Relaxed surfaces of Sc4TaN5 (Immm)

Miller indices refer to the conventional cell with roughly a = 3.2 Å, b = 4.5 Å, c = 15.9 Å. A slab's termination, or an adsorbate's site, needn't be the most stable one. Unless it was free, the lattice is the bulk crystal's, which may come from another functional.

A (105) slab (25 N, 20 Sc and 5 Ta atoms), relaxed in r2SCAN:
50
Lattice="4.4443 0 0 -2.2221 11.1575 0 0 0 23.9018" pbc="T T F"
N 0 2.089 7.466
Sc 2.222 2.232 7.531
Sc 0 4.5 7.513
N 2.222 4.454 7.487
N 0 6.703 7.5
Sc 0 8.929 7.524
N 2.222 8.991 7.464
N 0 11.15 7.532
Sc 2.222 6.729 7.562
Ta 2.222 11.137 7.705
N 0 0.016 9.716
Sc 0 2.26 9.746
N 2.222 2.256 9.678
N 0 4.484 9.678
Sc 2.222 4.479 9.711
Sc 0 6.715 9.712
N 2.222 6.733 9.745
N 0 8.936 9.703
Ta 2.222 8.956 9.709
Sc 2.222 0.02 9.771
N 0 2.269 11.938
Sc 0 4.488 11.948
Sc 2.222 11.151 11.926
N 2.222 0.01 11.963
Sc 2.222 2.285 11.976
N 2.222 4.541 11.951
N 0 6.718 11.951
Ta 2.222 6.718 11.951
Sc 0 8.949 11.954
N 2.222 8.896 11.951
Sc 0 2.259 14.131
N 0 0.023 14.224
Sc 2.222 0.02 14.156
N 2.222 2.263 14.185
N 0 4.501 14.198
Ta 2.222 4.481 14.193
Sc 0 6.722 14.189
N 2.222 6.704 14.157
N 0 8.953 14.223
Sc 2.222 8.958 14.191
Ta 2.222 2.3 16.197
Sc 2.222 6.708 16.34
Sc 0 0.047 16.37
N 2.222 0.191 16.436
N 0 2.287 16.37
N 2.222 4.446 16.438
Sc 0 4.508 16.377
N 0 6.734 16.402
Sc 0 8.937 16.389
N 2.222 8.983 16.414

A (010) slab (25 N, 20 Sc and 5 Ta atoms), relaxed in r2SCAN:
50
Lattice="3.1474 0 0 0 15.8214 0 0 0 23.7885" pbc="T T F"
N 1.574 1.467 7.436
N 1.574 4.729 7.436
N 1.574 11.092 7.436
N 1.574 14.354 7.436
Sc 0 3.153 7.49
Sc 0 6.306 7.49
Sc 0 9.516 7.49
Sc 0 12.668 7.49
N 1.574 7.911 7.552
Ta 0 0 7.688
N 0 3.167 9.63
N 0 6.371 9.63
N 0 9.45 9.63
N 0 12.655 9.63
N 0 0 9.683
Sc 1.574 1.62 9.723
Sc 1.574 4.766 9.675
Ta 1.574 7.911 9.718
Sc 1.574 11.056 9.675
Sc 1.574 14.202 9.723
Ta 0 0 11.894
N 1.574 1.567 11.894
Sc 0 3.165 11.894
N 1.574 4.748 11.894
Sc 0 6.318 11.894
N 1.574 7.911 11.894
Sc 0 9.503 11.894
N 1.574 11.074 11.894
Sc 0 12.656 11.894
N 1.574 14.254 11.894
N 0 0 14.105
Sc 1.574 1.62 14.066
Sc 1.574 4.766 14.114
Ta 1.574 7.911 14.07
Sc 1.574 11.056 14.114
Sc 1.574 14.202 14.066
N 0 3.167 14.158
N 0 6.371 14.159
N 0 9.45 14.159
N 0 12.655 14.158
Ta 0 0 16.1
N 1.574 7.911 16.236
Sc 0 3.153 16.299
Sc 0 6.306 16.298
Sc 0 9.516 16.298
Sc 0 12.668 16.299
N 1.574 1.467 16.353
N 1.574 4.729 16.352
N 1.574 11.092 16.352
N 1.574 14.354 16.353

A (107) slab (30 N, 24 Sc and 6 Ta atoms), relaxed in r2SCAN with the first 24 atoms held:
60
Lattice="4.4443 0 0 -2.2221 13.5619 0 0 0 25.5655" pbc="T T F"
Sc 0 9.944 10.772
N 2.222 9.941 10.768
Sc 2.222 12.132 11.122
N 0 12.172 11.177
N 0 0.78 11.5
Ta 2.222 0.78 11.5
N 2.222 2.949 11.824
Sc 0 2.989 11.879
N 0 5.18 12.233
Sc 2.222 5.177 12.228
Sc 0 7.387 12.608
N 2.222 7.384 12.604
N 0 9.615 13.013
Sc 2.222 9.576 12.958
Ta 0 11.785 13.336
N 2.222 11.785 13.336
Sc 0 0.432 13.714
N 2.222 0.393 13.659
N 0 2.624 14.069
Sc 2.222 2.621 14.064
Sc 0 4.831 14.444
N 2.222 4.828 14.439
Sc 2.222 7.019 14.793
N 0 7.059 14.848
Sc 0 3.907 7.538
N 2.222 3.915 7.516
N 0 5.928 7.892
Ta 2.222 5.916 8.073
N 2.222 8.02 8.172
Sc 0 8.119 8.264
N 0 10.288 8.579
Sc 2.222 10.31 8.607
N 2.222 12.47 8.947
Sc 0 12.481 9.008
N 2.222 1.126 9.28
Sc 0 1.046 9.36
Ta 2.222 3.195 9.618
N 0 3.292 9.585
N 2.222 5.537 10.012
Sc 0 5.549 10.103
N 0 7.754 10.376
Sc 2.222 7.774 10.468
Ta 0 9.214 15.159
N 2.222 9.224 15.187
N 0 11.403 15.494
Sc 2.222 11.421 15.516
N 0 0.108 16.063
Sc 2.222 0.152 16.103
Sc 0 2.363 16.216
N 2.222 2.354 16.245
Sc 2.222 4.496 16.59
N 0 4.583 16.685
Ta 0 6.71 16.823
N 2.222 6.671 16.992
Sc 2.222 8.836 17.331
N 0 8.764 17.376
Sc 0 10.978 17.637
N 2.222 10.984 17.709
N 0 13.029 18.123
Sc 2.222 12.988 18.126
